Relaxed surfaces of MgC2Si2 (R-3m)

Miller indices refer to the conventional cell with roughly a = 3.1 Å, c = 19.0 Å. A slab's termination, or an adsorbate's site, needn't be the most stable one. Unless it was free, the lattice is the bulk crystal's, which may come from another functional.

A (0001) slab (8 C, 4 Mg and 8 Si atoms), relaxed in r2SCAN:
20
Lattice="3.0612 0 0 0 5.3022 0 0 0 28.1919" pbc="T T F"
Mg 0 0.123 7.42
C 1.531 4.472 8.796
C 0 1.742 8.92
Si 0 3.518 9.361
Si 1.531 0.917 9.525
Si 0 3.546 11.791
Si 1.531 0.874 11.868
C 1.531 2.659 12.497
C 0 5.296 12.543
Mg 0 1.782 14.099
Mg 1.531 4.404 14.093
C 1.531 0.89 15.649
C 0 3.527 15.694
Si 0 0.009 16.324
Si 1.531 2.64 16.401
Si 0 5.269 18.667
Si 1.531 2.668 18.831
C 1.531 4.443 19.272
C 0 1.714 19.396
Mg 1.531 0.761 20.771

A (0001) slab (4 C, 2 Mg and 4 Si atoms), relaxed in r2SCAN with the first 4 atoms held:
10
Lattice="3.0612 0 0 -1.5306 2.6511 0 0 0 26.6055" pbc="T T F"
Si 1.531 0.884 11.815
C 0 0 12.51
Mg 0 1.767 14.096
C 1.531 0.884 15.682
Mg 0 0 7.081
C 0 1.767 8.772
Si 1.531 0.884 9.442
Si 0 0 16.356
Si 0 0 18.806
C 0 1.767 19.016
